Relaxed structures from a DFT study of a free-standing 3.08 nm thick (100) film of Ag (Fm-3m); 15 atomic layers

They can include metastable forms, forms that only their symmetry keeps from distorting, and reference structures, such as a clean host or a free molecule. Many lattices were held, and may come from another functional.

A film (15 Ag atoms), relaxed in PBEsol:
15
Lattice="2.9027 0 0 0 2.9027 0 0 0 43.7" pbc="T T F"
Ag 0.013 0.004 7.856
Ag 1.457 1.458 9.803
Ag 0.006 0.006 11.809
Ag 1.456 1.458 13.813
Ag 0.004 0.005 15.817
Ag 1.452 1.457 17.819
Ag 2.902 0.005 19.828
Ag 1.449 1.457 21.835
Ag 2.898 0.004 23.842
Ag 1.443 1.456 25.852
Ag 2.893 0.006 27.855
Ag 1.441 1.456 29.858
Ag 2.89 0.005 31.861
Ag 1.438 1.456 33.868
Ag 2.887 0.008 35.815

A film (15 Ag atoms), relaxed in PBEsol:
15
Lattice="2.9027 0 0 0 2.9027 0 0 0 43.7" pbc="T T F"
Ag 0 0 7.823
Ag 1.451 1.451 9.772
Ag 0 0 11.78
Ag 1.451 1.451 13.789
Ag 0 0 15.802
Ag 1.451 1.451 17.813
Ag 0 0 19.833
Ag 1.451 1.451 21.85
Ag 0 0 23.867
Ag 1.451 1.451 25.887
Ag 0 0 27.898
Ag 1.451 1.451 29.911
Ag 0 0 31.92
Ag 1.451 1.451 33.928
Ag 0 0 35.877

A film (15 Ag atoms), relaxed in r2SCAN:
15
Lattice="2.9027 0 0 0 2.9027 0 0 0 43.7" pbc="T T F"
Ag 0 0 7.52
Ag 1.451 1.451 9.529
Ag 0 0 11.586
Ag 1.451 1.451 13.643
Ag 0 0 15.697
Ag 1.451 1.451 17.75
Ag 0 0 19.8
Ag 1.451 1.451 21.85
Ag 0 0 23.9
Ag 1.451 1.451 25.95
Ag 0 0 28.003
Ag 1.451 1.451 30.057
Ag 0 0 32.114
Ag 1.451 1.451 34.171
Ag 0 0 36.18
